Relaxed point defects in Mg2Si (Fm-3m)

Each is one defect in a periodic cell, named by the atoms that it adds and removes. Nearby atoms may have rearranged, and its site needn't be the most stable one. Unless it was free, the lattice is the bulk crystal's, which may come from another functional.

One interstitial C atom (CMg72Si36, charge -2), relaxed in r2SCAN:
109
Lattice="0 -6.3377 12.6755 12.6755 0 6.3377 -6.3377 12.6755 0" pbc="T T T"
C -0.002 0 1.492
Mg -1.57 4.727 1.598
Mg -1.594 7.927 1.578
Mg 1.498 1.505 1.656
Mg -4.838 11.174 1.66
Si 3.234 0.003 3.235
Si 0.008 3.245 3.229
Si -3.166 6.338 3.166
Si 0.006 9.502 3.164
Mg 1.592 -1.587 4.749
Mg -1.581 1.595 4.744
Mg 1.592 1.605 4.748
Mg -1.576 7.928 4.747
Mg 4.78 1.572 4.776
Mg 7.939 1.579 4.759
Mg -1.571 4.783 4.762
Mg 1.584 4.787 4.767
Mg 4.76 4.758 4.754
Mg -4.759 7.901 4.765
Mg 1.613 7.945 4.764
Mg 4.761 7.92 4.754
Mg -1.555 11.103 4.772
Mg 1.599 11.093 4.756
Si 0.004 0.026 6.32
Si 3.179 3.178 6.349
Si 6.343 6.336 6.348
Si 0.025 6.372 6.342
Si -3.157 9.506 6.335
Si 6.37 -0.002 6.369
Si 9.543 3.142 6.354
Si 3.21 9.536 6.358
Mg 1.578 -1.567 7.893
Mg 4.765 -1.594 7.926
Mg -1.589 1.59 7.918
Mg 1.585 1.588 7.915
Mg 4.769 1.588 7.927
Mg 7.964 1.569 7.945
Mg 7.938 4.75 7.917
Mg -1.578 4.766 7.899
Mg 1.588 4.768 7.923
Mg 4.755 4.76 7.926
Mg -4.752 7.917 7.893
Mg -1.571 7.917 7.91
Mg 1.595 7.94 7.917
Mg 7.91 7.946 7.945
Mg 4.766 7.952 7.941
Mg 7.961 -1.567 7.951
Mg 11.178 1.505 7.999
Mg 4.834 11.175 7.999
Si -0.002 -3.124 9.435
Si -3.148 6.329 9.436
Si 3.171 -0.004 9.5
Si -0.008 3.17 9.503
Si 6.341 3.171 9.508
Si 3.16 6.34 9.508
Si -0.008 9.5 9.51
Si 9.449 0.002 9.576
Si 6.335 9.445 9.579
Mg 1.588 -4.732 10.997
Mg -4.749 4.73 10.998
Mg -1.578 -1.588 11.083
Mg 1.574 -1.596 11.084
Mg 4.737 -1.611 11.1
Mg 7.893 -1.585 11.101
Mg 11.086 -1.578 11.091
Mg -1.605 1.594 11.098
Mg 1.577 1.581 11.083
Mg 4.748 1.569 11.086
Mg 7.902 1.57 11.108
Mg 4.749 4.747 11.085
Mg 7.926 4.743 11.085
Mg -1.61 4.761 11.082
Mg 1.569 4.752 11.084
Mg -1.608 7.906 11.079
Mg 1.571 7.926 11.089
Mg 4.754 7.9 11.104
Si 3.131 -3.206 12.687
Si 9.492 -3.171 12.676
Si -0.004 0.001 12.668
Si 6.31 -0.032 12.673
Si -3.207 3.195 12.692
Si 3.157 3.157 12.662
Si 9.505 3.166 12.674
Si -0.034 6.334 12.657
Si 6.33 6.31 12.684
Mg 7.894 -4.769 14.24
Mg 11.099 -1.568 14.232
Mg 4.754 1.555 14.245
Mg 7.905 1.559 14.242
Mg 4.744 4.73 14.24
Mg 7.916 4.737 14.243
Mg 1.557 4.76 14.235
Mg 4.741 7.924 14.238
Mg 4.719 -4.765 14.274
Mg 1.573 -1.606 14.273
Mg 4.737 -1.604 14.259
Mg 7.916 -1.593 14.269
Mg 1.582 1.572 14.262
Mg -1.619 4.759 14.274
Si 3.174 0.004 15.842
Si 9.502 -0.003 15.842
Si 6.33 3.108 15.791
Si 3.12 6.33 15.779
Si 6.338 -3.171 15.851
Mg 11.077 -4.738 17.336
Mg 4.738 4.738 17.338
Mg 7.937 -1.602 17.443
Mg 7.911 1.585 17.43
Si 6.34 6.337 18.632

One interstitial C atom (CMg72Si36, charge -1, atomic moments summing to 0.4 μB), relaxed in r2SCAN:
109
Lattice="0 -6.3377 12.6755 12.6755 0 6.3377 -6.3377 12.6755 0" pbc="T T T"
C 0.003 -0.001 1.403
Mg -1.569 4.74 1.585
Mg -1.598 7.931 1.569
Mg 1.497 1.529 1.659
Mg -4.838 11.147 1.67
Si 3.213 0.001 3.214
Si 0.004 3.248 3.215
Si -3.163 6.339 3.154
Si 0.006 9.508 3.154
Mg -1.581 1.601 4.743
Mg 1.589 1.607 4.748
Mg 4.758 4.749 4.745
Mg -1.576 7.929 4.737
Mg 4.763 7.897 4.74
Mg 1.588 -1.59 4.75
Mg 4.77 1.574 4.763
Mg 7.938 1.574 4.752
Mg -1.574 4.784 4.754
Mg 1.583 4.784 4.76
Mg -4.753 7.898 4.751
Mg 1.606 7.942 4.752
Mg -1.562 11.098 4.758
Mg 1.599 11.094 4.75
Si 0.001 0.03 6.308
Si 6.363 -0.004 6.35
Si 9.554 3.137 6.338
Si 3.176 3.177 6.34
Si 6.346 6.324 6.337
Si 0.016 6.368 6.338
Si -3.157 9.505 6.324
Si 3.214 9.534 6.345
Mg 1.584 -1.555 7.877
Mg 4.763 -1.592 7.916
Mg 7.959 -1.573 7.935
Mg -1.588 1.594 7.911
Mg 1.582 1.593 7.908
Mg 4.768 1.587 7.915
Mg 7.963 1.569 7.927
Mg 7.943 4.744 7.907
Mg -1.585 4.763 7.9
Mg 1.585 4.766 7.916
Mg 4.756 4.753 7.916
Mg -4.756 7.924 7.875
Mg -1.578 7.924 7.908
Mg 1.594 7.937 7.912
Mg 4.767 7.937 7.929
Mg 7.908 7.932 7.931
Mg 11.182 1.531 8.003
Mg 4.84 11.148 7.998
Si -0.001 -3.098 9.406
Si 3.171 0.001 9.49
Si -0.013 3.176 9.496
Si 6.346 3.167 9.493
Si -3.172 6.333 9.461
Si 3.162 6.336 9.498
Si -0.008 9.498 9.499
Si 9.471 0.001 9.551
Si 6.335 9.441 9.565
Mg 1.581 -4.672 10.964
Mg -4.756 4.67 10.961
Mg -1.576 -1.566 11.069
Mg 1.573 -1.569 11.071
Mg 4.736 -1.608 11.083
Mg 7.9 -1.591 11.084
Mg 11.088 -1.583 11.087
Mg -1.608 1.601 11.084
Mg 1.577 1.59 11.073
Mg 4.751 1.571 11.071
Mg 7.91 1.573 11.089
Mg 4.752 4.744 11.07
Mg 7.927 4.743 11.069
Mg -1.606 4.763 11.084
Mg 1.572 4.753 11.077
Mg -1.604 7.91 11.081
Mg 1.574 7.923 11.08
Mg 4.751 7.897 11.09
Si 3.12 -3.201 12.678
Si 9.493 -3.172 12.663
Si -0.007 0.013 12.659
Si 6.315 -0.038 12.651
Si -3.22 3.199 12.679
Si 3.16 3.159 12.651
Si 9.504 3.168 12.664
Si -0.021 6.335 12.66
Si 6.335 6.312 12.668
Mg 7.906 -4.762 14.239
Mg 4.735 -1.606 14.249
Mg 11.091 -1.557 14.214
Mg 4.75 1.546 14.225
Mg 7.911 1.55 14.223
Mg 4.752 4.729 14.217
Mg 7.912 4.735 14.222
Mg 1.571 4.756 14.235
Mg 4.751 7.929 14.214
Mg 4.719 -4.765 14.264
Mg 1.569 -1.594 14.263
Mg 7.914 -1.596 14.255
Mg 1.581 1.579 14.251
Mg -1.619 4.761 14.263
Si 6.337 -3.177 15.84
Si 3.171 -0.001 15.834
Si 9.501 -0.003 15.83
Si 6.329 3.086 15.762
Si 3.157 6.333 15.796
Mg 11.087 -4.674 17.293
Mg 4.747 4.675 17.303
Mg 7.938 -1.609 17.425
Mg 7.909 1.563 17.416
Si 6.335 6.339 18.586

One interstitial C atom (CMg72Si36, charge +1, atomic moments summing to 0.4 μB), loosely relaxed in r2SCAN:
109
Lattice="0 -6.3377 12.6755 12.6755 0 6.3377 -6.3377 12.6755 0" pbc="T T T"
Mg 1.667 1.535 1.523
Mg -4.663 11.14 1.527
Mg -1.595 4.783 1.578
Mg -1.585 7.911 1.585
Si -0.006 3.126 3.123
Si 3.198 -0.004 3.202
Si -3.19 6.339 3.169
Si 3.157 6.337 3.168
Si -0.019 9.498 3.171
Mg 1.578 -1.575 4.74
Mg 1.578 1.567 4.739
Mg -1.607 4.736 4.736
Mg 1.569 4.737 4.737
Mg -4.767 7.935 4.744
Mg 1.549 7.893 4.74
Mg -1.587 1.573 4.777
Mg 4.728 1.587 4.763
Mg 7.846 1.592 4.764
Mg 4.731 4.748 4.755
Mg -1.612 7.913 4.751
Mg 4.738 7.897 4.756
Mg -1.609 11.082 4.768
Mg 1.506 11.087 4.759
Si 3.145 3.167 6.331
Si 9.422 3.216 6.34
Si -0.02 6.31 6.312
Si 6.319 6.347 6.333
Si -3.199 9.502 6.338
Si 3.089 9.464 6.335
Si -0.007 -0.011 6.354
Si 6.306 0 6.355
Si 12.187 0.007 6.353
Mg 1.568 -1.595 7.937
Mg 4.709 -1.589 7.929
Mg 7.851 -1.586 7.928
Mg -1.596 1.583 7.928
Mg 1.57 1.58 7.922
Mg 4.712 1.584 7.931
Mg 7.843 1.589 7.931
Mg -1.586 4.743 7.903
Mg 1.571 4.745 7.913
Mg 4.727 4.747 7.914
Mg 7.88 4.778 7.937
Mg -4.757 7.912 7.937
Mg -1.597 7.919 7.899
Mg 1.544 7.896 7.923
Mg 4.743 7.895 7.912
Mg 7.922 7.938 7.906
Mg 10.911 1.701 8.002
Mg 4.563 10.972 8.006
Si 3.151 -0.004 9.515
Si 9.467 -0.002 9.53
Si -0.002 3.164 9.502
Si 6.305 3.176 9.512
Si -3.132 6.338 9.474
Si 3.157 6.337 9.502
Si -0.017 9.501 9.503
Si 6.331 9.551 9.456
Si -0.014 -3.209 9.551
Mg 1.678 -4.8 11.144
Mg -1.592 -1.553 11.107
Mg 1.583 -1.598 11.105
Mg 4.752 -1.565 11.094
Mg 7.89 -1.591 11.102
Mg 11.094 -1.575 11.114
Mg -1.577 1.576 11.091
Mg 1.575 1.582 11.091
Mg 4.733 1.588 11.1
Mg 7.895 1.602 11.106
Mg -1.567 4.744 11.086
Mg 1.578 4.75 11.085
Mg -4.66 4.802 11.149
Mg 4.738 4.759 11.091
Mg 7.909 4.756 11.094
Mg -1.575 7.931 11.088
Mg 1.584 7.92 11.086
Mg 4.738 7.937 11.066
Si 9.498 -3.167 12.672
Si 3.206 -3.128 12.672
Si 0.007 -0.007 12.682
Si 6.338 0.019 12.69
Si -3.134 3.126 12.673
Si 3.157 3.171 12.682
Si 9.491 3.166 12.673
C -5.057 6.336 12.671
Si 0.004 6.337 12.68
Si 6.331 6.352 12.665
Mg 1.59 -1.602 14.248
Mg 4.749 4.766 14.238
Mg 4.753 7.92 14.242
Mg 4.761 -4.748 14.262
Mg 7.897 -4.732 14.25
Mg 4.751 -1.561 14.259
Mg 7.92 -1.574 14.264
Mg 11.072 -1.592 14.277
Mg 1.576 1.579 14.262
Mg 4.744 1.601 14.274
Mg 7.915 1.599 14.271
Mg -1.577 4.747 14.264
Mg 1.566 4.734 14.258
Mg 7.929 4.768 14.273
Si 6.321 -3.159 15.84
Si 9.495 0.005 15.849
Si 3.127 6.346 15.842
Si 6.333 3.217 15.878
Mg 10.902 -4.627 17.354
Mg 7.882 -1.557 17.415
Mg 7.923 1.603 17.441
Mg 4.583 4.639 17.359

One interstitial Fe atom (FeMg32Si16, charge +2, atomic moments summing to 3.5 μB), relaxed in r2SCAN:
49
Lattice="-6.3377 6.3377 -6.3377 6.3377 6.3377 -6.3377 -6.3377 -6.3377 -6.3377" pbc="T T T"
Mg -4.757 4.757 -17.428
Mg -7.917 1.587 -14.258
Mg -7.916 4.747 -14.257
Mg -4.757 4.757 -14.268
Si -9.506 3.167 -12.661
Si -6.337 6.335 -12.679
Si -3.168 9.505 -12.696
Si -3.168 3.167 -12.641
Mg -4.765 1.517 -11.16
Mg -1.572 1.518 -11.159
Mg -4.764 4.816 -11.159
Mg -1.572 4.817 -11.159
Mg -7.917 -1.581 -11.09
Mg -11.098 1.575 -11.102
Mg -7.914 1.577 -11.1
Mg -7.914 4.757 -11.101
Mg -1.579 7.925 -11.1
Mg 1.58 7.914 -11.09
Mg -1.579 11.085 -11.101
Si -9.506 0.016 -9.51
Si -3.168 0.036 -9.51
Si -6.181 3.166 -9.511
Fe -3.166 3.164 -9.51
Si -0.156 3.168 -9.509
Si -3.168 6.299 -9.51
Si 0.001 9.505 -9.509
Mg -4.757 -4.751 -7.92
Mg -7.916 -1.58 -7.93
Mg -4.757 -1.591 -7.92
Mg -4.765 1.518 -7.86
Mg -1.571 1.517 -7.86
Mg -7.914 1.576 -7.92
Mg 1.577 1.576 -7.919
Mg -7.914 4.758 -7.919
Mg -4.764 4.815 -7.862
Mg -1.572 4.817 -7.86
Mg 1.577 4.756 -7.92
Mg 1.581 7.914 -7.93
Si -3.168 3.167 -6.379
Si -6.337 -0.002 -6.341
Si -6.337 6.335 -6.342
Si 0.001 6.335 -6.342
Mg -4.761 -1.58 -4.763
Mg -1.579 1.577 -4.752
Mg 1.58 1.587 -4.763
Mg 1.581 4.747 -4.762
Si -3.168 -0.02 -3.172
Si 0.001 3.168 -3.172
Mg -1.579 1.576 -1.592

One interstitial Fe atom (FeMg32Si16, charge +4, atomic moments summing to 2.8 μB), relaxed in r2SCAN:
49
Lattice="-6.3377 6.3377 -6.3377 6.3377 6.3377 -6.3377 -6.3377 -6.3377 -6.3377" pbc="T T T"
Mg -4.752 4.759 -17.423
Mg -7.922 1.588 -14.26
Mg -7.922 4.747 -14.254
Mg -4.752 4.754 -14.272
Si -9.507 3.167 -12.658
Si -6.336 6.335 -12.678
Si -3.167 9.505 -12.7
Si -3.171 3.167 -12.638
Mg -4.768 1.513 -11.165
Mg -1.571 1.517 -11.161
Mg -4.765 4.82 -11.157
Mg -1.571 4.817 -11.163
Mg -7.922 -1.583 -11.089
Mg -7.914 1.583 -11.094
Mg -7.915 4.751 -11.098
Mg 1.578 4.755 -11.094
Mg -1.584 7.93 -11.097
Mg -1.584 11.08 -11.103
Si -9.507 0.019 -9.511
Si -3.171 0.041 -9.51
Si -6.185 3.165 -9.511
Fe -3.163 3.161 -9.511
Si -0.154 3.167 -9.509
Si -3.165 6.297 -9.51
Si 0.001 9.505 -9.509
Mg -4.752 -4.746 -7.918
Mg -7.922 -1.577 -7.93
Mg -4.752 -1.594 -7.923
Mg -4.767 1.519 -7.856
Mg -1.57 1.513 -7.859
Mg -7.915 1.579 -7.926
Mg 1.578 1.583 -7.922
Mg -7.915 4.756 -7.921
Mg -4.763 4.815 -7.863
Mg -1.571 4.821 -7.857
Mg 1.577 4.75 -7.927
Mg 1.586 7.917 -7.931
Si -3.165 3.167 -6.381
Si -6.337 -0.002 -6.341
Si -6.336 6.335 -6.343
Si 0.001 6.335 -6.342
Mg -4.76 -4.76 -4.762
Mg -4.752 1.574 -4.751
Mg 1.586 1.588 -4.765
Mg 1.586 4.747 -4.76
Mg -1.584 1.58 -4.747
Si -3.167 -0.023 -3.172
Si 0.001 3.169 -3.172
Mg -1.584 1.574 -1.597

One interstitial Fe atom (FeMg32Si16, atomic moments summing to 3.1 μB), relaxed in r2SCAN:
49
Lattice="-6.3377 6.3377 -6.3377 6.3377 6.3377 -6.3377 -6.3377 -6.3377 -6.3377" pbc="T T T"
Mg -7.924 4.745 -14.266
Mg -4.749 4.749 -14.27
Si -9.506 3.168 -12.673
Si -3.168 3.169 -12.653
Si -6.336 6.336 -12.679
Si -3.168 9.504 -12.685
Mg -7.917 1.591 -11.086
Mg -4.78 1.561 -11.118
Mg -1.556 1.56 -11.118
Mg 1.58 1.591 -11.086
Mg -7.922 4.744 -11.088
Mg 1.586 4.745 -11.087
Mg -4.779 4.791 -11.135
Mg -1.557 4.792 -11.135
Mg -1.587 7.927 -11.092
Mg -1.587 11.086 -11.093
Si -9.506 0.004 -9.509
Si -3.168 0.027 -9.508
Si -6.287 3.167 -9.51
Fe -3.167 3.163 -9.51
Si -0.05 3.166 -9.511
Si -3.168 6.308 -9.512
Si 0 9.506 -9.51
Mg -7.924 -1.589 -7.932
Mg -4.749 -1.592 -7.928
Mg -4.781 1.542 -7.884
Mg -1.556 1.542 -7.884
Mg -7.922 1.589 -7.932
Mg 1.586 1.589 -7.932
Mg -7.916 4.743 -7.934
Mg 1.581 4.743 -7.934
Mg -4.779 4.773 -7.904
Mg -1.557 4.773 -7.904
Mg -4.749 7.924 -7.927
Mg -1.587 7.924 -7.927
Mg 1.588 7.922 -7.93
Si -3.168 3.164 -6.368
Si -6.337 -0.002 -6.341
Si -6.336 6.335 -6.342
Si 0.001 6.335 -6.342
Mg 1.587 1.589 -4.754
Mg -4.749 4.75 -4.753
Mg -1.587 4.75 -4.753
Mg 1.589 4.748 -4.755
Mg -4.751 1.585 -4.749
Mg -1.587 1.585 -4.75
Si -3.168 -0.008 -3.173
Si 0.001 3.167 -3.171
Mg -1.587 1.584 -1.592

One interstitial Fe atom (FeMg32Si16, charge -2, atomic moments summing to 2.4 μB), relaxed in r2SCAN:
49
Lattice="-6.3377 6.3377 -6.3377 6.3377 6.3377 -6.3377 -6.3377 -6.3377 -6.3377" pbc="T T T"
Mg -4.743 4.741 -14.267
Si -9.506 3.168 -12.675
Si -3.167 3.167 -12.661
Si -6.336 6.335 -12.679
Si -3.169 9.505 -12.682
Mg -1.592 -1.59 -11.084
Mg -7.923 1.597 -11.08
Mg -4.775 1.581 -11.097
Mg -1.56 1.58 -11.098
Mg 1.586 1.597 -11.08
Mg -7.922 4.737 -11.079
Mg 1.585 4.736 -11.08
Mg -4.774 4.752 -11.095
Mg -1.562 4.753 -11.095
Mg -4.745 7.926 -11.084
Mg -1.593 7.925 -11.084
Si -9.506 0.002 -9.51
Si -3.167 0.018 -9.51
Si -6.336 3.167 -9.509
Fe -3.167 3.16 -9.51
Si -0.001 3.166 -9.511
Si -3.169 6.32 -9.51
Si 0.001 9.505 -9.509
Mg -7.929 -1.597 -7.931
Mg -4.743 -1.589 -7.936
Mg -1.591 -1.591 -7.936
Mg -7.922 1.598 -7.94
Mg -4.776 1.581 -7.924
Mg -1.56 1.58 -7.923
Mg 1.586 1.597 -7.941
Mg -7.922 4.736 -7.94
Mg 1.587 4.736 -7.941
Mg -4.774 4.753 -7.925
Mg -1.563 4.752 -7.925
Mg -4.744 7.925 -7.936
Mg -1.592 7.926 -7.936
Mg 1.594 7.93 -7.931
Si -3.169 3.166 -6.359
Si -6.337 -0.002 -6.341
Si -6.336 6.335 -6.342
Si 0 6.335 -6.342
Mg -4.745 1.593 -4.752
Mg -1.593 1.592 -4.753
Mg -4.744 4.74 -4.753
Mg -1.593 4.741 -4.752
Mg 1.594 4.747 -4.746
Si -3.169 -0.006 -3.172
Si 0.001 3.168 -3.172
Mg -1.592 1.593 -1.592

One interstitial Fe atom (FeMg32Si16, charge -1, atomic moments summing to 2.5 μB), relaxed in r2SCAN:
49
Lattice="-6.3377 6.3377 -6.3377 6.3377 6.3377 -6.3377 -6.3377 -6.3377 -6.3377" pbc="T T T"
Mg -4.746 4.745 -14.263
Si -9.506 3.167 -12.674
Si -3.167 3.167 -12.657
Si -6.337 6.335 -12.679
Si -3.168 9.505 -12.683
Mg -1.589 -1.586 -11.088
Mg -7.92 1.593 -11.084
Mg -4.772 1.574 -11.103
Mg -1.563 1.573 -11.104
Mg 1.583 1.592 -11.085
Mg -7.919 4.742 -11.084
Mg 1.582 4.741 -11.084
Mg -4.772 4.76 -11.102
Mg -1.564 4.76 -11.103
Mg -4.747 7.921 -11.088
Mg -1.59 7.92 -11.088
Si -9.505 0.003 -9.509
Si -3.167 0.022 -9.51
Si -6.316 3.167 -9.509
Fe -3.167 3.163 -9.51
Si -0.02 3.166 -9.511
Si -3.169 6.314 -9.51
Si 0.001 9.505 -9.509
Mg -7.927 -1.593 -7.926
Mg -4.745 -1.586 -7.932
Mg -1.589 -1.587 -7.932
Mg -7.919 1.593 -7.935
Mg -4.773 1.574 -7.917
Mg -1.563 1.573 -7.917
Mg 1.583 1.592 -7.936
Mg -7.919 4.741 -7.936
Mg 1.583 4.741 -7.936
Mg -4.772 4.76 -7.918
Mg -1.565 4.759 -7.918
Mg -4.747 7.921 -7.932
Mg -1.59 7.921 -7.932
Mg 1.591 7.927 -7.926
Si -3.169 3.166 -6.364
Si -6.337 -0.002 -6.341
Si -6.336 6.335 -6.342
Si 0 6.335 -6.342
Mg -4.747 1.589 -4.756
Mg -1.59 1.589 -4.757
Mg -4.747 4.745 -4.757
Mg -1.59 4.745 -4.756
Mg 1.591 4.751 -4.75
Si -3.168 -0.006 -3.172
Si 0.001 3.168 -3.172
Mg -1.589 1.589 -1.588

One interstitial Fe atom (FeMg32Si16, charge +3, atomic moments summing to 3.1 μB), relaxed in r2SCAN:
49
Lattice="-6.3377 6.3377 -6.3377 6.3377 6.3377 -6.3377 -6.3377 -6.3377 -6.3377" pbc="T T T"
Mg -4.759 4.759 -17.423
Mg -7.916 1.587 -14.26
Mg -4.746 4.754 -14.27
Si -6.337 6.336 -12.679
Si -3.169 9.503 -12.698
Si -3.169 3.168 -12.636
Mg -4.763 1.515 -11.162
Mg -1.576 1.519 -11.158
Mg -4.77 4.816 -11.156
Mg -1.566 4.813 -11.16
Mg -7.916 -1.582 -11.09
Mg -11.089 1.577 -11.1
Mg -7.921 1.583 -11.094
Mg -7.911 4.752 -11.099
Mg 1.574 4.756 -11.096
Mg -4.747 7.924 -11.102
Mg -1.59 7.927 -11.097
Mg -1.578 11.08 -11.102
Si -9.505 0.017 -9.508
Si -3.169 0.041 -9.508
Si -6.192 3.167 -9.51
Fe -3.167 3.166 -9.51
Si -0.145 3.166 -9.511
Si -3.167 6.293 -9.512
Si 0.001 9.503 -9.508
Mg -4.759 -4.746 -7.918
Mg -7.927 -1.579 -7.929
Mg -4.746 -1.593 -7.923
Mg -1.59 -1.59 -7.918
Mg -4.771 1.521 -7.861
Mg -1.565 1.517 -7.864
Mg -7.911 1.578 -7.925
Mg 1.574 1.581 -7.921
Mg -4.76 4.814 -7.863
Mg -1.574 4.819 -7.858
Mg 1.585 4.751 -7.926
Mg 4.752 4.757 -7.921
Mg 1.58 7.916 -7.93
Si -3.167 3.165 -6.383
Si -3.168 -3.169 -6.322
Si -6.337 -0.002 -6.341
Si -6.337 6.335 -6.342
Si 0.001 6.336 -6.341
Mg -4.747 1.575 -4.753
Mg 1.58 4.747 -4.761
Mg -1.59 1.58 -4.75
Si -3.169 -0.021 -3.175
Si 0.001 3.169 -3.174
Mg -1.578 1.575 -1.597

One interstitial Fe atom (FeMg72Si36, charge +1, atomic moments summing to 2.9 μB), relaxed in r2SCAN:
109
Lattice="0 -6.3377 12.6755 12.6755 0 6.3377 -6.3377 12.6755 0" pbc="T T T"
Mg 1.586 1.584 1.588
Mg -1.587 4.749 1.587
Mg -1.576 7.92 1.596
Mg -4.758 11.097 1.595
Si 3.171 -0.002 3.17
Si 0.003 3.171 3.168
Si -3.169 6.338 3.168
Si 0 9.507 3.17
Mg -1.58 1.579 4.742
Mg 1.59 1.587 4.749
Mg -1.577 4.761 4.743
Mg -1.587 7.925 4.749
Mg 1.596 7.931 4.746
Mg 1.59 -1.594 4.751
Mg 4.755 1.58 4.757
Mg 7.926 1.583 4.756
Mg 1.59 4.753 4.75
Mg 4.753 4.751 4.756
Mg -4.75 7.926 4.751
Mg 4.765 7.917 4.76
Mg -1.58 11.092 4.758
Mg 1.586 11.09 4.754
Si 0.009 -0.01 6.325
Si 6.338 0 6.337
Si 3.162 3.168 6.342
Si 9.507 3.175 6.331
Si 0.011 6.348 6.323
Si -3.169 9.501 6.344
Si 3.176 9.507 6.333
Si 12.666 0.009 6.35
Si -3.17 3.169 6.353
Si 6.327 6.327 6.352
Mg 1.589 -1.586 7.924
Mg 4.75 -1.583 7.919
Mg 7.92 -1.58 7.918
Mg -1.557 1.555 7.859
Mg 1.574 1.581 7.913
Mg 4.752 1.585 7.921
Mg 7.918 1.584 7.917
Mg 11.085 1.594 7.924
Mg 4.742 4.744 7.929
Mg 7.925 4.75 7.926
Mg -1.558 4.784 7.858
Mg 1.573 4.759 7.915
Mg -4.759 7.916 7.913
Mg -1.579 7.919 7.914
Mg 1.585 7.924 7.919
Mg 4.747 7.922 7.925
Mg 7.915 7.915 7.932
Mg 4.747 11.088 7.926
Si 0 -3.169 9.506
Si 3.158 0.011 9.505
Si 9.504 0.003 9.505
Fe -3.169 3.168 9.507
Si -0.081 3.17 9.508
Si 6.337 3.169 9.505
Si -3.17 6.268 9.506
Si 3.154 6.33 9.507
Si -0.009 9.501 9.503
Si 6.334 9.504 9.508
Mg 1.579 -4.757 11.1
Mg -1.578 -1.579 11.1
Mg 1.586 -1.589 11.088
Mg 4.744 -1.587 11.083
Mg 7.92 -1.589 11.083
Mg 11.089 -1.584 11.087
Mg 1.577 1.583 11.101
Mg 4.745 1.586 11.082
Mg 7.915 1.582 11.077
Mg 1.574 4.756 11.102
Mg 4.747 4.752 11.085
Mg 7.914 4.756 11.078
Mg -1.581 7.914 11.097
Mg 1.583 7.928 11.092
Mg 4.744 7.924 11.087
Mg -1.556 1.551 11.155
Mg -4.781 4.783 11.153
Mg -1.557 4.787 11.158
Si 3.169 -3.175 12.67
Si 9.506 -3.163 12.68
Si 0.012 -0.01 12.689
Si 6.327 -0.011 12.66
Si -3.169 3.169 12.659
Si 3.169 3.169 12.675
Si 0.011 6.348 12.691
Si 6.326 6.348 12.662
Mg 7.894 1.55 14.192
Mg 4.764 1.582 14.248
Mg 4.761 4.755 14.249
Mg 7.894 4.786 14.195
Mg 7.932 -4.751 14.267
Mg 4.755 -4.748 14.267
Mg 1.594 -1.586 14.264
Mg 4.754 -1.59 14.258
Mg 7.919 -1.577 14.253
Mg 11.096 -1.581 14.251
Mg 1.591 1.586 14.266
Mg -1.578 4.755 14.273
Mg 1.593 4.751 14.269
Mg 4.752 7.926 14.262
Si 6.347 -3.164 15.847
Si 3.184 0.008 15.843
Si 9.507 0.07 15.845
Si 6.419 3.168 15.842
Si 3.181 6.326 15.846
Mg 11.087 -4.753 17.427
Mg 7.917 -1.582 17.436
Mg 4.764 4.756 17.438
Mg 7.895 1.554 17.493
